Relaxed structures from a DFT study of these cases:
- tetrakis(dimethylamido)hafnium adsorbed on a full inhibitor layer of pivalic acid (bound by tBuCOOH + OH* → C5H9O2* + H2O; 3.3 per nm²) on amorphous HfO2 with 6.7 OH per nm²
- the reaction Hf(NMe2)4 → HfC8H24N4(H)* (in which the surface's O-H bond parts, with what it took from the surface in brackets; Hf(NMe2)4 = tetrakis(dimethylamido)hafnium) at a full inhibitor layer of pivalic acid (bound by tBuCOOH + OH* → C5H9O2* + H2O; 3.3 per nm²) on amorphous HfO2 with 6.7 OH per nm²
- the reaction [C5H9O2]* + Hf(NMe2)4 → NMe2* + [C5H9O2]Hf(NMe2)3* (Hf(NMe2)4 = tetrakis(dimethylamido)hafnium) at a full inhibitor layer of pivalic acid (bound by tBuCOOH + OH* → C5H9O2* + H2O; 3.3 per nm²) on amorphous HfO2 with 6.7 OH per nm²
- the reaction O-H* + Hf(NMe2)4 → O-Hf(NMe2)3* + HNMe2 (Hf(NMe2)4 = tetrakis(dimethylamido)hafnium) at a full inhibitor layer of pivalic acid (bound by tBuCOOH + OH* → C5H9O2* + H2O; 3.3 per nm²) on amorphous HfO2 with 6.7 OH per nm²
- tetrakis(dimethylamido)hafnium adsorbed on a full inhibitor layer of pivalic acid (bound by tBuCOOH + OH* → C5H9O2* + H2O; 3.3 per nm²), less one molecule per cell, on amorphous HfO2 with 6.7 OH per nm²
- the reaction Hf(NMe2)4 → HfC8H24N4(H)* (in which the surface's O-H bond parts, with what it took from the surface in brackets; Hf(NMe2)4 = tetrakis(dimethylamido)hafnium) at a full inhibitor layer of pivalic acid (bound by tBuCOOH + OH* → C5H9O2* + H2O; 3.3 per nm²), less one molecule per cell, on amorphous HfO2 with 6.7 OH per nm²
- the reaction [C5H9O2]* + Hf(NMe2)4 → NMe2* + [C5H9O2]Hf(NMe2)3* (Hf(NMe2)4 = tetrakis(dimethylamido)hafnium) at a full inhibitor layer of pivalic acid (bound by tBuCOOH + OH* → C5H9O2* + H2O; 3.3 per nm²), less one molecule per cell, on amorphous HfO2 with 6.7 OH per nm²
- the reaction O-H* + Hf(NMe2)4 → O-Hf(NMe2)3* + HNMe2 (Hf(NMe2)4 = tetrakis(dimethylamido)hafnium) at a full inhibitor layer of pivalic acid (bound by tBuCOOH + OH* → C5H9O2* + H2O; 3.3 per nm²), less one molecule per cell, on amorphous HfO2 with 6.7 OH per nm²

They can include metastable forms and reference structures, such as a clean host or a free molecule. Learned potentials proposed many of the starting structures, and made any amorphous part.

A slab (C20H46Hf28O67), relaxed in r2SCAN+rVV10 with the first 49 atoms held:
161
Lattice="11.0452 0 0 -0.3012 10.8186 0 0 0 30" pbc="T T F"
H 3.936 6.808 6
O 4.147 7.473 6.655
H 0.503 1.544 7.021
H 2.618 3.776 7.005
O 1.034 0.885 7.479
O 1.971 3.436 7.627
H 6.892 8.544 7.691
O 1.544 9.102 7.87
O 9.528 8.735 8.066
Hf 3.057 7.979 8.209
H 4.377 10.627 8.22
O 2.018 6.307 8.3
O 4.565 9.685 8.312
O 6.901 8.257 8.61
Hf -0.088 9.996 8.559
O 10.165 4.413 8.75
Hf 2.333 1.742 8.914
O 4.261 1.958 8.916
Hf 1.026 4.792 8.981
H 6.879 6.044 8.958
O 9.872 0.572 9.287
O 6.962 5.309 9.578
O 7.571 2.533 9.751
Hf 8.725 8.243 9.782
O 1.72 0.124 9.932
Hf 5.617 9.168 10.042
O 1.548 3.061 10.13
Hf 8.717 4.309 10.109
O 3.958 7.954 10.117
Hf 5.618 2.347 10.356
O 9.403 6.454 10.389
O 10.53 9.066 10.431
O 5.564 0.263 10.567
Hf 8.797 1.012 10.78
O 7.66 9.826 10.836
O 0.983 5.385 10.872
O 5.046 4.194 10.951
O 6.887 7.56 10.973
O 9.74 2.813 11.216
Hf 6.206 5.764 11.69
O 1.466 8.172 11.661
Hf 0.733 10.249 11.7
Hf -0.152 6.857 11.828
Hf 0.517 3.438 11.92
O 7.726 4.499 11.956
O 4.279 2.079 12.061
O 6.846 1.814 12.203
Hf 3.387 7.977 12.179
O 5.192 9.052 12.168
O 10.021 0.185 12.232
O 1.05 1.5 12.379
O 4.182 6.153 12.365
O 10.265 5.025 12.571
O 2.831 10.183 12.617
Hf 5.149 0.309 12.686
Hf 4.033 3.972 12.778
O 9.382 8.119 12.776
Hf 7.345 8.696 12.786
O 2.042 4.124 13.15
O 6.779 6.869 13.477
Hf 7.427 3.195 13.573
O 5.783 4.35 13.581
O 6.638 10.453 13.59
O 0.465 9.907 13.721
O 0.389 6.828 13.865
Hf 10.796 1.058 13.985
O 8.852 1.74 14.228
O -0.046 3.134 14.188
O 2.975 8.092 14.269
O 3.812 2.845 14.569
Hf 10.231 5.121 14.55
O 4.39 0.232 14.704
Hf 10.108 8.598 14.715
Hf 2.254 10.062 14.738
O 8.268 4.733 14.759
O 7.896 8.711 14.916
O 6.552 1.956 15.075
Hf 1.877 3.354 15.058
H 4.996 6.455 15.123
Hf 7.926 0.245 15.219
O 1.592 1.209 15.157
O 3.212 5.274 15.275
O 9.608 10.516 15.312
Hf 7.497 6.639 15.407
Hf 1.811 6.826 15.378
O 9.54 6.809 15.552
O 0.757 4.991 15.815
O 0.827 8.558 15.832
Hf 4.784 1.833 15.914
O 5.475 6.38 15.967
O 6.366 0.105 16.926
O 2.927 3.333 16.935
O 2.767 9.891 16.88
O 5.504 3.593 17.027
H 6.438 3.857 17.007
Hf 4.11 5.162 17.055
O 8.367 0.869 17.35
O 7.702 5.385 17.284
O 2.751 6.8 17.279
O 7.714 7.555 17.495
H 0.128 10.629 17.611
O 3.785 1.021 17.651
C 7.256 0.475 17.788
H 2.72 2.923 17.78
H 2.834 7.598 17.81
C 2.785 10.788 17.759
C 8.011 6.42 17.964
H 10.376 5.127 18.092
H 10.637 6.872 18.091
H 0.862 1.432 18.168
C 0.799 0.382 18.464
H 1.251 8.631 18.548
C 10.302 6.029 18.7
O 5.011 6.163 18.901
C 1.858 10.668 18.962
O 3.482 4.62 19.114
H 4.874 10.033 19.061
H 5.264 1.777 19.222
C 8.864 6.252 19.208
H 6.337 9.072 19.223
H 0.074 0.305 19.277
C 6.98 0.406 19.277
H 8.507 4.124 19.373
C 1.695 9.203 19.363
H 6.823 2.574 19.478
H 9.223 8.355 19.505
H -0.07 5.93 19.556
H 2.658 8.762 19.645
C 5.837 9.98 19.567
C 6.235 1.683 19.703
C 4.244 5.489 19.653
H 8.604 10.316 19.71
H 8.89 1.256 19.863
H 2.759 1.738 19.876
C 8.308 0.349 20.031
C 8.402 5.02 19.984
C 2.642 0.686 20.144
C 8.831 7.508 20.067
H 1.031 9.13 20.229
H 7.354 5.113 20.276
H 7.818 7.756 20.389
H 3.602 0.329 20.522
H 5.668 9.905 20.644
H 6.08 1.643 20.785
H 9.006 4.9 20.887
H 1.91 0.622 20.952
H 2.3 6.797 21.046
H 9.452 7.365 20.955
H 8.111 0.252 21.101
H 4.68 7.791 21.105
H 2.094 5.05 21.228
C 4.175 5.683 21.155
H 6.068 6.733 21.339
H 4.087 3.533 21.483
C 2.702 5.903 21.529
H 5.724 4.201 21.574
C 5.017 6.875 21.592
C 4.676 4.39 21.814
H 2.618 6.034 22.61
H 4.937 7.007 22.673
H 4.586 4.478 22.899

A slab (C20H46Hf28O67), relaxed in r2SCAN+rVV10 with the first 49 atoms held:
161
Lattice="11.0452 0 0 -0.3012 10.8186 0 0 0 30" pbc="T T F"
H 3.936 6.808 6
O 4.147 7.473 6.655
H 0.503 1.544 7.021
H 2.618 3.776 7.005
O 1.034 0.885 7.479
O 1.971 3.436 7.627
H 6.892 8.544 7.691
O 1.544 9.102 7.87
O 9.528 8.735 8.066
Hf 3.057 7.979 8.209
H 4.377 10.627 8.22
O 2.018 6.307 8.3
O 4.565 9.685 8.312
O 6.901 8.257 8.61
Hf -0.088 9.996 8.559
O 10.165 4.413 8.75
Hf 2.333 1.742 8.914
O 4.261 1.958 8.916
Hf 1.026 4.792 8.981
H 6.879 6.044 8.958
O 9.872 0.572 9.287
O 6.962 5.309 9.578
O 7.571 2.533 9.751
Hf 8.725 8.243 9.782
O 1.72 0.124 9.932
Hf 5.617 9.168 10.042
O 1.548 3.061 10.13
Hf 8.717 4.309 10.109
O 3.958 7.954 10.117
Hf 5.618 2.347 10.356
O 9.403 6.454 10.389
O 10.53 9.066 10.431
O 5.564 0.263 10.567
Hf 8.797 1.012 10.78
O 7.66 9.826 10.836
O 0.983 5.385 10.872
O 5.046 4.194 10.951
O 6.887 7.56 10.973
O 9.74 2.813 11.216
Hf 6.206 5.764 11.69
O 1.466 8.172 11.661
Hf 0.733 10.249 11.7
Hf -0.152 6.857 11.828
Hf 0.517 3.438 11.92
O 7.726 4.499 11.956
O 4.279 2.079 12.061
O 6.846 1.814 12.203
Hf 3.387 7.977 12.179
O 5.192 9.052 12.168
O 10.023 0.186 12.231
O 1.051 1.502 12.38
O 4.182 6.152 12.368
O 10.267 5.025 12.571
O 2.831 10.183 12.617
Hf 5.144 0.307 12.684
Hf 4.031 3.973 12.776
O 9.381 8.117 12.78
Hf 7.343 8.694 12.787
O 2.04 4.127 13.153
O 6.777 6.868 13.479
Hf 7.425 3.194 13.572
O 5.781 4.348 13.582
O 6.637 10.451 13.585
O 0.465 9.908 13.721
O 0.389 6.83 13.868
Hf 10.795 1.059 13.983
O 8.851 1.741 14.223
O -0.047 3.137 14.192
O 2.978 8.094 14.27
O 3.81 2.849 14.57
Hf 10.233 5.122 14.551
O 4.388 0.239 14.701
O 8.27 4.74 14.742
Hf 10.109 8.596 14.717
Hf 2.252 10.063 14.742
O 7.896 8.707 14.923
O 6.555 1.958 15.088
Hf 1.874 3.354 15.061
H 4.994 6.461 15.14
Hf 7.927 0.242 15.213
O 1.592 1.213 15.155
O 3.212 5.276 15.284
O 9.609 10.516 15.307
Hf 7.497 6.632 15.409
Hf 1.814 6.829 15.38
O 9.541 6.807 15.557
O 0.756 4.993 15.826
O 0.835 8.565 15.831
Hf 4.784 1.838 15.914
O 5.478 6.378 15.98
O 6.377 0.036 16.901
O 2.931 3.324 16.935
O 2.767 9.92 16.878
H 6.431 3.849 17.04
O 5.495 3.588 17.055
Hf 4.106 5.161 17.065
O 8.361 0.838 17.342
O 7.702 5.329 17.253
O 2.761 6.815 17.275
O 7.719 7.49 17.532
H 0.155 10.771 17.619
O 3.832 1.024 17.672
C 7.267 0.385 17.769
H 2.711 2.933 17.787
H 2.834 7.611 17.809
C 2.81 10.805 17.768
H 10.689 5.883 17.989
C 8.015 6.339 17.965
H 0.941 1.531 18.257
H 10.317 7.566 18.385
C 0.844 0.469 18.5
H 1.233 8.691 18.478
H 9.207 4.023 18.849
C 10.304 6.544 18.768
O 4.998 6.141 18.933
H 4.876 9.934 18.994
C 1.884 10.689 18.971
O 3.417 4.648 19.11
C 8.881 6.145 19.198
H 6.3 8.92 19.162
C 7.018 0.238 19.255
H 0.117 0.376 19.309
H 5.371 1.69 19.285
C 1.667 9.221 19.325
H 6.975 2.395 19.543
C 5.829 9.84 19.512
H 8.644 10.091 19.528
C 8.865 4.686 19.644
H -0.074 6.482 19.631
H 2.608 8.743 19.617
C 6.343 1.53 19.749
C 4.199 5.485 19.668
H 8.954 1.002 19.871
H 2.862 1.707 19.935
H 7.858 4.379 19.93
C 8.366 0.088 19.962
H 8.432 8.1 20.021
C 2.705 0.653 20.175
H 0.976 9.14 20.168
C 8.411 7.057 20.327
H 3.65 0.247 20.539
H 9.521 4.562 20.509
H 7.391 6.812 20.625
H 5.639 9.753 20.585
H 6.205 1.456 20.831
H 1.973 0.593 20.983
H 7.899 10.698 21.022
C 4.168 5.636 21.179
H 9.065 6.935 21.194
H 5.477 7.372 21.178
H 3.76 7.767 21.239
H 2.013 5.898 21.281
H 5.016 3.638 21.396
H 6.223 4.936 21.396
H 2.536 4.223 21.468
C 4.518 7.064 21.588
C 5.221 4.658 21.726
C 2.785 5.256 21.71
H 4.563 7.131 22.677
H 5.201 4.68 22.818
H 2.769 5.378 22.795

A slab (C28H70Hf29N4O67), relaxed in r2SCAN+rVV10 with the first 49 atoms held:
198
Lattice="11.0452 0 0 -0.3012 10.8186 0 0 0 35" pbc="T T F"
H 3.936 6.808 6
O 4.147 7.473 6.655
H 0.503 1.544 7.021
H 2.618 3.776 7.005
O 1.034 0.885 7.479
O 1.971 3.436 7.627
H 6.892 8.544 7.691
O 1.544 9.102 7.869
O 9.528 8.735 8.066
Hf 3.057 7.979 8.209
H 4.377 10.627 8.22
O 2.018 6.307 8.3
O 4.565 9.685 8.311
O 6.901 8.257 8.61
Hf -0.088 9.996 8.559
O 10.165 4.413 8.75
Hf 2.333 1.742 8.914
O 4.261 1.958 8.916
Hf 1.026 4.792 8.981
H 6.879 6.044 8.958
O 9.872 0.572 9.287
O 6.962 5.309 9.578
O 7.571 2.533 9.751
Hf 8.725 8.243 9.782
O 1.72 0.124 9.932
Hf 5.617 9.168 10.042
O 1.548 3.061 10.13
Hf 8.717 4.309 10.109
O 3.958 7.954 10.117
Hf 5.618 2.347 10.356
O 9.403 6.454 10.389
O 10.53 9.066 10.431
O 5.564 0.263 10.567
Hf 8.797 1.012 10.78
O 7.66 9.826 10.836
O 0.983 5.385 10.872
O 5.046 4.194 10.951
O 6.887 7.56 10.973
O 9.74 2.813 11.216
Hf 6.206 5.764 11.69
O 1.466 8.172 11.661
Hf 0.733 10.249 11.7
Hf -0.152 6.857 11.828
Hf 0.517 3.438 11.92
O 7.726 4.499 11.956
O 4.279 2.079 12.061
O 6.846 1.814 12.203
Hf 3.387 7.977 12.179
O 5.192 9.052 12.168
O 10.014 0.191 12.245
O 1.043 1.501 12.392
O 4.182 6.158 12.355
O 10.27 5.017 12.59
O 2.828 10.192 12.615
Hf 5.147 0.324 12.692
Hf 4.008 3.983 12.764
O 9.386 8.117 12.769
Hf 7.348 8.701 12.776
O 2.022 4.117 13.15
O 6.793 6.866 13.471
Hf 7.403 3.198 13.585
O 5.771 4.364 13.569
O 6.646 10.46 13.581
O 0.462 9.903 13.718
O 0.391 6.823 13.867
Hf 10.807 1.065 14.005
O 8.846 1.752 14.24
O 2.979 8.095 14.247
O -0.034 3.127 14.268
O 3.818 2.812 14.488
Hf 10.249 5.105 14.571
O 4.391 0.246 14.705
Hf 10.11 8.602 14.706
Hf 2.276 10.074 14.708
O 8.273 4.726 14.792
O 7.896 8.711 14.894
O 6.522 1.966 15.095
Hf 1.94 3.366 15.117
H 5.08 6.147 15.052
Hf 7.906 0.263 15.202
O 1.616 1.162 15.179
O 3.222 5.261 15.19
O 9.597 10.52 15.326
Hf 7.497 6.644 15.387
Hf 1.839 6.823 15.35
O 9.54 6.814 15.554
O 0.826 8.553 15.838
Hf 4.701 1.887 15.942
O 0.778 5.016 15.861
O 5.523 6.183 15.92
O 2.97 9.636 16.812
O 6.364 0.071 16.92
O 3.06 3.269 16.871
H 6.493 3.832 16.925
Hf 4.069 5.034 17.019
O 5.579 3.555 17.072
O 2.831 6.783 17.232
O 8.351 0.831 17.413
O 7.841 5.486 17.412
O 7.621 7.667 17.431
H 3.178 7.655 17.459
O 3.763 0.839 17.595
H 0.382 9.903 17.613
C 2.932 10.522 17.702
C 7.215 0.451 17.795
H 10.695 7.088 17.835
H 0.903 0.782 17.983
C 8.056 6.604 17.961
H 10.875 3.022 18.12
H 10.436 5.375 18.093
C 0.652 10.597 18.414
C 10.404 6.347 18.582
H 1.641 8.161 18.634
H 9.754 1.781 18.686
O 5.154 6.195 18.814
H 4.846 9.931 18.927
C 2.065 10.268 18.937
C 10.305 2.666 18.982
H 9.326 8.788 19.004
H 5.098 1.715 19.109
H 1.815 3.292 19.054
O 3.481 4.84 19.202
C 9.013 6.667 19.151
H 6.33 9.057 19.205
H -0.085 10.481 19.219
C 6.853 0.403 19.271
H 9.617 3.451 19.28
H 0.098 6.37 19.39
C 2.088 8.813 19.378
H 6.605 2.56 19.457
C 5.762 9.937 19.509
C 4.348 5.668 19.619
H 3.106 8.47 19.58
C 6.036 1.647 19.652
H 8.257 4.724 19.749
H 8.591 10.59 19.703
H 2.898 1.383 19.77
H 0.635 1.48 19.822
C 9.055 8.054 19.763
C 1.314 3.361 20.022
C 2.78 0.351 20.096
C 8.113 0.394 20.137
N 0.207 2.366 20.095
H 0.899 4.36 20.133
C 8.621 5.642 20.211
H 8.094 8.338 20.194
H 8.498 1.405 20.261
H 1.511 8.711 20.302
H 3.735 0.031 20.514
H 9.809 8.07 20.555
H 5.518 9.861 20.571
H 5.812 1.597 20.724
H 2.052 3.186 20.805
H 9.493 5.42 20.837
H 2.04 0.289 20.902
H 7.831 6.022 20.861
H 6.16 7.194 20.878
H 7.862 0.008 21.128
C 4.41 5.934 21.128
H 2.498 6.957 21.216
H 4.673 8.074 21.184
H 6.081 4.571 21.332
C 5.232 7.175 21.444
H 4.507 3.788 21.484
H 2.387 5.231 21.535
H 9.79 10.362 21.582
C 5.073 4.689 21.731
C 3 6.114 21.692
H 0.195 9.367 21.675
H 7.338 2.868 21.921
H 8.806 3.837 21.972
Hf 10.821 2.001 22.325
C 10.559 9.984 22.271
H 5.46 7.215 22.514
C 8.183 3.151 22.561
H 5.14 4.782 22.82
H 3.06 6.319 22.766
N 0.52 0.251 22.932
N 8.941 1.992 22.984
H 2.52 2.415 22.957
H 10.045 9.331 22.991
H 7.266 0.732 23.206
H 2.032 10.042 23.235
N 0.704 3.401 23.415
H 7.792 3.725 23.414
H 2.696 4.12 23.365
C 2.135 3.213 23.604
C 8.152 1.067 23.763
C 1.261 10.582 23.804
H 0.664 5.439 23.947
H 8.743 0.191 24.03
H 10.157 4.592 24.077
C 0.188 4.487 24.22
H 2.04 0.584 24.338
H 0.853 9.884 24.547
H 2.367 2.934 24.641
H 7.797 1.537 24.691
H 0.374 4.318 25.29

A slab (C28H70Hf29N4O67), relaxed in r2SCAN+rVV10 with the first 49 atoms held:
198
Lattice="11.0452 0 0 -0.3012 10.8186 0 0 0 35" pbc="T T F"
H 3.936 6.808 6
O 4.147 7.473 6.655
H 0.503 1.544 7.021
H 2.618 3.776 7.005
O 1.034 0.885 7.479
O 1.971 3.436 7.627
H 6.892 8.544 7.691
O 1.544 9.102 7.869
O 9.528 8.735 8.066
Hf 3.057 7.979 8.209
H 4.377 10.627 8.22
O 2.018 6.307 8.3
O 4.565 9.685 8.311
O 6.901 8.257 8.61
Hf -0.088 9.996 8.559
O 10.165 4.413 8.75
Hf 2.333 1.742 8.914
O 4.261 1.958 8.916
Hf 1.026 4.792 8.981
H 6.879 6.044 8.958
O 9.872 0.572 9.287
O 6.962 5.309 9.578
O 7.571 2.533 9.751
Hf 8.725 8.243 9.782
O 1.72 0.124 9.932
Hf 5.617 9.168 10.042
O 1.548 3.061 10.13
Hf 8.717 4.309 10.109
O 3.958 7.954 10.117
Hf 5.618 2.347 10.356
O 9.403 6.454 10.389
O 10.53 9.066 10.431
O 5.564 0.263 10.567
Hf 8.797 1.012 10.78
O 7.66 9.826 10.836
O 0.983 5.385 10.872
O 5.046 4.194 10.951
O 6.887 7.56 10.973
O 9.74 2.813 11.216
Hf 6.206 5.764 11.69
O 1.466 8.172 11.661
Hf 0.733 10.249 11.7
Hf -0.152 6.857 11.828
Hf 0.517 3.438 11.92
O 7.726 4.499 11.956
O 4.279 2.079 12.061
O 6.846 1.814 12.203
Hf 3.387 7.977 12.179
O 5.192 9.052 12.168
O 10.014 0.191 12.245
O 1.044 1.501 12.394
O 4.183 6.158 12.354
O 10.271 5.017 12.59
O 2.828 10.192 12.614
Hf 5.147 0.324 12.691
Hf 4.008 3.983 12.764
O 9.385 8.116 12.77
Hf 7.348 8.7 12.775
O 2.021 4.119 13.15
O 6.792 6.865 13.471
Hf 7.403 3.198 13.584
O 5.771 4.362 13.569
O 6.646 10.46 13.58
O 0.462 9.902 13.718
O 0.391 6.822 13.868
Hf 10.808 1.064 14.006
O 8.846 1.753 14.24
O 2.98 8.094 14.247
O -0.035 3.127 14.269
O 3.816 2.812 14.487
Hf 10.25 5.106 14.571
O 4.391 0.247 14.704
Hf 10.108 8.601 14.706
Hf 2.276 10.073 14.706
O 8.273 4.727 14.791
O 7.895 8.708 14.895
O 6.521 1.965 15.096
Hf 1.939 3.366 15.116
H 5.076 6.157 15.058
Hf 7.905 0.265 15.2
O 1.616 1.161 15.18
O 3.223 5.261 15.19
O 9.596 10.519 15.326
Hf 7.497 6.643 15.387
Hf 1.838 6.823 15.35
O 9.54 6.814 15.557
O 0.827 8.552 15.838
Hf 4.7 1.886 15.94
O 0.779 5.016 15.861
O 5.522 6.187 15.925
O 2.972 9.636 16.808
O 6.359 0.066 16.914
O 3.058 3.267 16.871
H 6.492 3.832 16.93
Hf 4.067 5.032 17.019
O 5.577 3.554 17.073
O 2.829 6.781 17.233
O 8.346 0.821 17.414
O 7.834 5.483 17.407
O 7.625 7.665 17.439
H 3.178 7.652 17.458
O 3.759 0.839 17.592
H 0.371 9.918 17.591
C 2.926 10.523 17.695
C 7.208 0.442 17.791
H 10.683 7.076 17.858
H 0.898 0.796 17.965
C 8.05 6.597 17.965
H 10.855 3.013 18.113
H 10.427 5.361 18.103
C 0.641 10.609 18.394
C 10.391 6.329 18.599
H 1.617 8.169 18.611
H 9.732 1.774 18.684
O 5.147 6.191 18.824
H 4.833 9.923 18.912
C 2.049 10.272 18.923
C 10.283 2.661 18.977
H 1.798 3.281 19.048
H 5.096 1.71 19.105
H 9.344 8.763 19.054
O 3.475 4.831 19.201
C 8.997 6.644 19.164
H 6.314 9.042 19.192
H -0.101 10.495 19.196
C 6.844 0.387 19.267
H 9.595 3.447 19.27
H 0.083 6.349 19.41
C 2.064 8.816 19.361
H 6.606 2.545 19.468
C 5.748 9.924 19.498
C 4.337 5.662 19.623
H 3.08 8.467 19.563
C 6.032 1.633 19.652
H 8.22 4.699 19.733
H 8.583 10.573 19.687
H 2.887 1.383 19.761
H 0.608 1.475 19.826
C 9.039 8.023 19.795
C 1.297 3.355 20.016
C 2.764 0.351 20.085
C 8.104 0.368 20.131
N 0.184 2.365 20.093
H 0.886 4.356 20.124
C 8.588 5.609 20.208
H 8.068 8.316 20.197
H 8.487 1.379 20.272
H 1.484 8.712 20.282
H 3.717 0.026 20.505
H 9.767 8.02 20.612
H 5.5 9.845 20.559
H 5.8 1.575 20.723
H 2.034 3.177 20.8
H 9.454 5.372 20.84
H 2.021 0.292 20.889
H 7.796 5.989 20.856
H 6.138 7.191 20.903
C 4.382 5.934 21.131
H 7.554 10.784 21.116
H 2.461 6.942 21.166
H 4.646 8.073 21.176
H 6.05 4.572 21.368
H 4.474 3.789 21.497
H 2.36 5.225 21.533
C 5.199 7.176 21.453
H 0.187 9.4 21.643
H 9.76 10.367 21.611
C 5.035 4.691 21.75
C 2.963 6.118 21.672
H 7.261 2.822 21.969
H 8.69 3.848 22.037
Hf 10.793 2.016 22.321
C 10.562 10.001 22.268
H 5.408 7.223 22.527
C 8.103 3.116 22.606
H 3.007 6.354 22.741
H 5.084 4.789 22.84
N 0.529 0.277 22.91
N 8.91 1.971 22.975
H 2.491 2.497 22.974
H 10.09 9.335 23.003
H 2.056 10.078 23.149
H 7.274 0.656 23.178
N 0.648 3.442 23.402
H 2.625 4.198 23.412
H 7.701 3.636 23.488
C 2.075 3.277 23.624
C 8.162 0.994 23.731
C 1.304 10.617 23.744
H 0.557 5.482 23.921
H 8.781 0.124 23.954
H 10.066 4.604 24.031
C 0.096 4.522 24.192
H 2.099 0.623 24.256
H 0.927 9.921 24.506
H 7.813 1.418 24.684
H 2.286 2.986 24.664
H 0.267 4.362 25.267

A slab (C20H46Hf28O67), relaxed in r2SCAN+rVV10 with the first 49 atoms held:
161
Lattice="11.0452 0 0 -0.3012 10.8186 0 0 0 30" pbc="T T F"
H 3.936 6.808 6
O 4.147 7.473 6.655
H 0.503 1.544 7.021
H 2.618 3.776 7.005
O 1.034 0.885 7.479
O 1.971 3.436 7.627
H 6.892 8.544 7.691
O 1.544 9.102 7.87
O 9.528 8.735 8.066
Hf 3.057 7.979 8.209
H 4.377 10.627 8.22
O 2.018 6.307 8.3
O 4.565 9.685 8.312
O 6.901 8.257 8.61
Hf -0.088 9.996 8.559
O 10.165 4.413 8.75
Hf 2.333 1.742 8.914
O 4.261 1.958 8.916
Hf 1.026 4.792 8.981
H 6.879 6.044 8.958
O 9.872 0.572 9.287
O 6.962 5.309 9.578
O 7.571 2.533 9.751
Hf 8.725 8.243 9.782
O 1.72 0.124 9.932
Hf 5.617 9.168 10.042
O 1.548 3.061 10.13
Hf 8.717 4.309 10.109
O 3.958 7.954 10.117
Hf 5.618 2.347 10.356
O 9.403 6.454 10.389
O 10.53 9.066 10.431
O 5.564 0.263 10.567
Hf 8.797 1.012 10.78
O 7.66 9.826 10.836
O 0.983 5.385 10.872
O 5.046 4.194 10.951
O 6.887 7.56 10.973
O 9.74 2.813 11.216
Hf 6.206 5.764 11.69
O 1.466 8.172 11.661
Hf 0.733 10.249 11.7
Hf -0.152 6.857 11.828
Hf 0.517 3.438 11.92
O 7.726 4.499 11.956
O 4.279 2.079 12.061
O 6.846 1.814 12.203
Hf 3.387 7.977 12.179
O 5.192 9.052 12.168
O 10.021 0.183 12.238
O 1.054 1.504 12.369
O 4.188 6.155 12.37
O 10.262 5.025 12.575
O 2.844 10.195 12.632
Hf 5.128 0.312 12.697
Hf 4.028 3.973 12.785
O 9.392 8.123 12.757
Hf 7.353 8.693 12.759
O 2.038 4.134 13.148
O 6.792 6.866 13.468
O 6.634 10.444 13.548
Hf 7.411 3.184 13.588
O 5.783 4.338 13.595
O 0.484 9.918 13.715
O 0.38 6.839 13.859
Hf 10.82 1.073 13.984
O 8.867 1.753 14.225
O -0.038 3.145 14.191
O 2.98 8.105 14.26
O 3.804 2.855 14.565
Hf 10.224 5.123 14.553
Hf 10.125 8.612 14.699
O 4.404 0.245 14.753
O 8.259 4.724 14.793
Hf 2.271 10.069 14.752
O 7.916 8.738 14.869
Hf 7.959 0.204 15.14
O 1.586 1.221 15.149
O 6.562 1.858 15.149
Hf 1.889 3.372 15.062
H 4.987 6.581 15.093
O 3.218 5.312 15.248
O 9.644 10.534 15.317
Hf 7.497 6.664 15.398
Hf 1.807 6.834 15.359
O 9.54 6.826 15.537
O 0.756 5.008 15.813
O 0.836 8.585 15.818
O 5.461 6.513 15.94
Hf 4.752 1.885 15.995
O 2.965 3.424 16.941
O 5.523 3.756 16.882
H 6.463 3.983 16.857
O 2.851 9.709 16.919
Hf 4.12 5.27 17.036
O 7.791 0.187 17.215
O 2.738 6.879 17.249
O 7.718 5.497 17.34
O 3.371 1.025 17.434
O 7.693 7.676 17.411
H 2.871 7.778 17.58
C 2.71 10.672 17.72
O 5.85 1.087 17.757
H 2.735 2.994 17.771
C 8.027 6.582 17.943
C 7.053 0.873 17.996
H 10.734 6.616 17.968
H 0.074 10.735 18.001
H 9.574 1.725 18.146
H 8.522 3.154 18.097
H 10.17 4.976 18.28
H 1.035 1.43 18.644
H 1.168 8.537 18.614
C 8.875 2.331 18.723
C 10.274 5.97 18.716
C 0.918 0.363 18.84
O 5.01 6.336 18.86
H 9.569 8.587 19.013
C 1.982 10.5 19.046
O 3.55 4.734 19.113
C 7.708 1.466 19.231
C 8.918 6.531 19.174
H 6.284 3.102 19.418
C 1.76 9.034 19.383
H 2.711 8.507 19.492
H 8.66 10.545 19.526
H 9.41 2.759 19.575
C 4.254 5.667 19.625
H -0.097 5.906 19.575
H 0.317 0.244 19.745
C 9.106 7.926 19.747
H 8.078 4.633 19.797
H 3.242 1.43 19.924
C 6.703 2.295 20.021
H 8.149 8.359 20.035
C 8.255 0.328 20.093
C 3.061 0.381 20.163
C 8.295 5.609 20.22
H 1.225 8.954 20.332
H 3.728 10.718 20.323
H 5.875 1.675 20.366
H 7.149 10.495 20.443
H 7.364 6.031 20.597
H 9.75 7.88 20.63
H 7.195 2.729 20.895
H 2.113 6.737 20.947
H 8.764 0.744 20.966
H 4.295 8.103 21.003
H 2.493 0.327 21.094
H 8.986 5.483 21.059
C 4.136 5.938 21.116
H 5.842 7.29 21.2
H 2.176 4.999 21.255
C 2.647 5.954 21.487
C 4.792 7.264 21.491
H 4.38 3.819 21.554
H 5.889 4.738 21.632
C 4.821 4.772 21.848
H 2.545 6.146 22.558
H 4.728 7.409 22.571
H 4.693 4.9 22.925
